Relaxed point defects in Co3AlSi4 (R-3m)

Each is one defect in a periodic cell, named by the atoms that it adds and removes. Nearby atoms may have rearranged, and its site needn't be the most stable one. Unless it was free, the lattice is the bulk crystal's, which may come from another functional.

One Co vacancy (Al7Co20Si28), relaxed in r2SCAN:
55
Lattice="-1.9179 -5.5364 7.6856 -5.7536 -1.1073 -7.6856 3.8357 -4.4291 -7.6856" pbc="T T T"
Si -1.918 -5.536 -13.101
Si -1.913 -7.853 -9.935
Si -3.926 -4.383 -9.935
Si 0.085 -4.374 -9.935
Si -3.841 -8.869 -8.452
Si -1.918 -5.536 -8.463
Si 1.93 -5.535 -8.452
Si -3.843 -2.205 -8.452
Co -1.911 -7.724 -7.709
Co -3.816 -4.449 -7.709
Co -0.027 -4.437 -7.709
Si -3.839 -6.654 -6.903
Si 0.011 -6.641 -6.903
Si -1.925 -3.314 -6.903
Si -1.911 -7.737 -5.447
Si -3.827 -4.442 -5.447
Si -0.016 -4.43 -5.447
Co -1.897 -9.948 -4.613
Co -3.828 -6.663 -4.597
Co 0.013 -6.627 -4.597
Co -5.749 -3.349 -4.613
Co -1.939 -3.319 -4.597
Co 1.892 -3.312 -4.613
Al -3.837 -8.964 -3.853
Al 2.01 -5.485 -3.853
Al -3.926 -2.161 -3.853
Al 0.02 -8.838 -3.844
Al -5.746 -5.563 -3.844
Al -1.918 -5.536 -3.834
Al -0.027 -2.207 -3.844
Co -5.734 -7.785 -3.083
Co -1.942 -7.775 -3.081
Co 1.938 -7.717 -3.083
Co -3.844 -4.396 -3.081
Co 0.033 -4.438 -3.081
Co -1.957 -1.107 -3.083
Si -3.836 -6.642 -2.253
Si -0.001 -6.645 -2.253
Si -1.916 -3.322 -2.253
Si -1.909 -7.734 -0.768
Si -3.826 -4.445 -0.768
Si -0.019 -4.43 -0.768
Co -3.836 -6.645 -0.005
Co 0.001 -6.644 -0.005
Co -1.919 -3.321 -0.005
Co 0 0 -0.001
Si -0.006 -8.871 0.766
Si -5.762 -5.525 0.766
Si -1.918 -5.536 0.774
Si 0.014 -2.213 0.766
Si -3.836 -6.652 2.243
Si 0.007 -6.64 2.243
Si -1.924 -3.317 2.243
Co -1.918 -5.536 3.085
Si -1.918 -5.536 5.437

One Al vacancy (Al6Co21Si28), relaxed in r2SCAN:
55
Lattice="-1.9179 -5.5364 7.6856 -5.7536 -1.1073 -7.6856 3.8357 -4.4291 -7.6856" pbc="T T T"
Si -1.918 -5.536 -13.123
Co -1.918 -5.536 -10.78
Si -1.882 -7.765 -9.951
Si -3.866 -4.453 -9.951
Si -0.006 -4.391 -9.951
Si -3.841 -8.853 -8.461
Si -1.918 -5.536 -8.481
Si 1.916 -5.544 -8.461
Si -3.828 -2.213 -8.461
Co -1.919 -7.748 -7.702
Co -3.832 -4.43 -7.702
Co -0.002 -4.431 -7.702
Si -3.834 -6.643 -6.921
Si -0.001 -6.643 -6.921
Si -1.918 -3.324 -6.921
Si -1.915 -7.759 -5.443
Si -3.844 -4.428 -5.443
Si 0.005 -4.423 -5.443
Co -1.909 -9.974 -4.606
Co -3.742 -6.592 -4.609
Co -0.091 -6.588 -4.609
Co -1.921 -3.429 -4.609
Co -5.766 -3.325 -4.606
Co 1.921 -3.309 -4.606
Al -3.818 -8.839 -3.839
Al -0.008 -8.833 -3.846
Al -5.727 -5.542 -3.846
Al 1.892 -5.531 -3.839
Al -3.828 -2.24 -3.839
Al -0.018 -2.234 -3.846
Co -5.757 -7.763 -3.08
Co 1.93 -7.747 -3.08
Co -1.915 -7.644 -3.077
Co -3.744 -4.485 -3.077
Co -0.094 -4.48 -3.077
Co -1.927 -1.098 -3.08
Si -3.841 -6.65 -2.243
Si 0.008 -6.645 -2.243
Si -1.921 -3.314 -2.243
Si -1.918 -7.749 -0.764
Si -3.834 -4.43 -0.764
Si -0.002 -4.43 -0.764
Co -3.833 -6.641 0.016
Co -0.003 -6.643 0.016
Co -1.917 -3.325 0.016
Co 0 0 0
Si -0.007 -8.86 0.775
Si -5.752 -5.529 0.775
Si -1.918 -5.536 0.796
Si 0.005 -2.22 0.775
Si -3.83 -6.682 2.266
Si 0.03 -6.62 2.266
Si -1.954 -3.308 2.266
Co -1.918 -5.536 3.095
Si -1.918 -5.536 5.437

One Si vacancy (Al7Co21Si27, net moment 2 μB), relaxed in r2SCAN:
55
Lattice="-1.9179 -5.5364 7.6856 -5.7536 -1.1073 -7.6856 3.8357 -4.4291 -7.6856" pbc="T T T"
Si -1.918 -5.537 -13.1
Si -1.914 -7.843 -9.945
Si -3.917 -4.387 -9.945
Si 0.078 -4.38 -9.945
Si -3.849 -8.873 -8.45
Co -1.918 -5.537 -8.534
Si 1.937 -5.541 -8.45
Si -3.841 -2.196 -8.45
Co -1.915 -7.696 -7.713
Co -3.79 -4.459 -7.713
Co -0.049 -4.454 -7.713
Si -3.856 -6.662 -6.921
Si 0.026 -6.653 -6.921
Si -1.923 -3.295 -6.921
Si -1.914 -7.748 -5.446
Si -3.835 -4.434 -5.446
Si -0.004 -4.427 -5.446
Co -1.9 -9.952 -4.617
Co -3.826 -6.658 -4.608
Co 0.007 -6.628 -4.608
Co -5.75 -3.344 -4.617
Co -1.935 -3.324 -4.608
Co 1.897 -3.314 -4.617
Al -3.837 -8.963 -3.844
Al 0.015 -8.844 -3.846
Al -5.748 -5.557 -3.846
Al -1.918 -5.537 -3.844
Al 2.009 -5.486 -3.844
Al -3.925 -2.161 -3.844
Al -0.02 -2.209 -3.846
Co -5.735 -7.776 -3.085
Co -1.945 -7.769 -3.084
Co 1.93 -7.723 -3.085
Co -3.838 -4.397 -3.084
Co 0.029 -4.444 -3.084
Co -1.949 -1.111 -3.085
Si -3.835 -6.639 -2.257
Si -0.005 -6.646 -2.257
Si -1.913 -3.325 -2.257
Si -1.919 -7.731 -0.764
Si -3.818 -4.438 -0.764
Si -0.016 -4.44 -0.764
Co -0.008 -6.661 -0.007
Co -3.846 -6.628 -0.007
Co -1.899 -3.321 -0.007
Co 0 0 0
Si -0.024 -8.883 0.755
Si -5.763 -5.504 0.755
Si -1.918 -5.537 0.764
Si 0.033 -2.223 0.755
Si -3.837 -6.65 2.241
Si 0.006 -6.643 2.241
Si -1.922 -3.318 2.241
Co -1.918 -5.537 3.077
Si -1.918 -5.537 5.431
